Relaxed structures from a DFT study of CH3N adsorbed on W(110)

They can include metastable forms and reference structures, such as a clean host or a free molecule. Learned potentials proposed many of the starting structures, and made any amorphous part.

A slab (CH3NW64), relaxed in rev-vdW-DF2 with the first 32 atoms held:
69
Lattice="10.9878 0 0 -3.6626 10.3594 0 0 0 22.5" pbc="T T F"
W 0 0 6
W 2.747 0 6
W 5.494 0 6
W 8.241 0 6
W -0.916 2.59 6
W 1.831 2.59 6
W 4.578 2.59 6
W 7.325 2.59 6
W -1.831 5.18 6
W 0.916 5.18 6
W 3.663 5.18 6
W 6.41 5.18 6
W -2.747 7.769 6
W 0 7.769 6
W 2.747 7.769 6
W 5.494 7.769 6
W 0.916 1.295 8.243
W 3.663 1.295 8.243
W 6.41 1.295 8.243
W 9.156 1.295 8.243
W 0 3.885 8.243
W 2.747 3.885 8.243
W 5.494 3.885 8.243
W 8.241 3.885 8.243
W -0.916 6.475 8.243
W 1.831 6.475 8.243
W 4.578 6.475 8.243
W 7.325 6.475 8.243
W -1.831 9.064 8.243
W 0.916 9.064 8.243
W 3.663 9.064 8.243
W 6.41 9.064 8.243
W 2.761 0.004 10.472
W 5.497 -0.001 10.489
W 8.241 0 10.483
W 1.833 2.589 10.489
W 4.579 2.589 10.491
W 7.327 2.587 10.489
W 10.071 2.588 10.487
W 0.915 5.18 10.487
W 3.664 5.178 10.489
W 6.411 5.165 10.472
W 9.15 5.179 10.495
W -0.001 7.776 10.495
W 2.748 7.771 10.487
W 5.498 7.763 10.496
W 8.239 7.771 10.505
W -3.655 10.358 10.496
W 0.916 1.297 12.646
W 3.662 1.275 12.649
W 5.513 3.892 12.649
W 4.577 6.474 12.646
W 6.413 1.292 12.656
W 9.164 1.29 12.654
W 0.003 3.877 12.658
W 2.759 3.877 12.654
W 8.244 3.902 12.662
W -0.844 6.424 12.658
W 1.839 6.475 12.658
W 7.337 6.471 12.708
W -1.823 9.055 12.707
W 0.9 9.056 12.662
W 3.67 9.059 12.654
W 6.369 9.094 12.692
N 7.734 8.128 13.958
C 7.769 8.109 15.43
H -2.384 7.486 15.789
H 6.827 7.7 15.828
H -3.088 9.132 15.82

A slab (CH3NW64), relaxed in rev-vdW-DF2 with the first 32 atoms held:
69
Lattice="10.9878 0 0 -3.6626 10.3594 0 0 0 22.5" pbc="T T F"
W 0 0 6
W 2.747 0 6
W 5.494 0 6
W 8.241 0 6
W -0.916 2.59 6
W 1.831 2.59 6
W 4.578 2.59 6
W 7.325 2.59 6
W -1.831 5.18 6
W 0.916 5.18 6
W 3.663 5.18 6
W 6.41 5.18 6
W -2.747 7.769 6
W 0 7.769 6
W 2.747 7.769 6
W 5.494 7.769 6
W 0.916 1.295 8.243
W 3.663 1.295 8.243
W 6.41 1.295 8.243
W 9.156 1.295 8.243
W 0 3.885 8.243
W 2.747 3.885 8.243
W 5.494 3.885 8.243
W 8.241 3.885 8.243
W -0.916 6.475 8.243
W 1.831 6.475 8.243
W 4.578 6.475 8.243
W 7.325 6.475 8.243
W -1.831 9.064 8.243
W 0.916 9.064 8.243
W 3.663 9.064 8.243
W 6.41 9.064 8.243
W 5.49 0.006 10.496
W -0.915 2.589 10.487
W 1.838 2.591 10.495
W 4.577 2.605 10.472
W 7.324 2.591 10.489
W 0.916 5.181 10.487
W 3.661 5.182 10.489
W 6.409 5.18 10.491
W 9.155 5.18 10.489
W -0.007 7.771 10.496
W 2.747 7.769 10.483
W 5.491 7.771 10.489
W 8.226 7.766 10.472
W -0.914 10.358 10.505
W 4.577 10.358 10.487
W 7.326 10.353 10.495
W 6.411 1.296 12.646
W 5.475 3.878 12.649
W -0.916 6.473 12.646
W 7.326 6.495 12.649
W 0.844 1.346 12.658
W 3.651 1.299 12.708
W 9.148 1.295 12.658
W -0.002 3.892 12.658
W 2.744 3.867 12.662
W 8.229 3.893 12.654
W 1.824 6.479 12.654
W 4.574 6.478 12.656
W 0.957 9.035 12.692
W -1.839 9.074 12.708
W 3.655 9.07 12.654
W 6.425 9.073 12.662
N -0.408 10 13.959
C -0.438 10.019 15.431
H 4.166 0.076 15.825
H 2.387 0.278 15.793
H -0.56 8.996 15.822
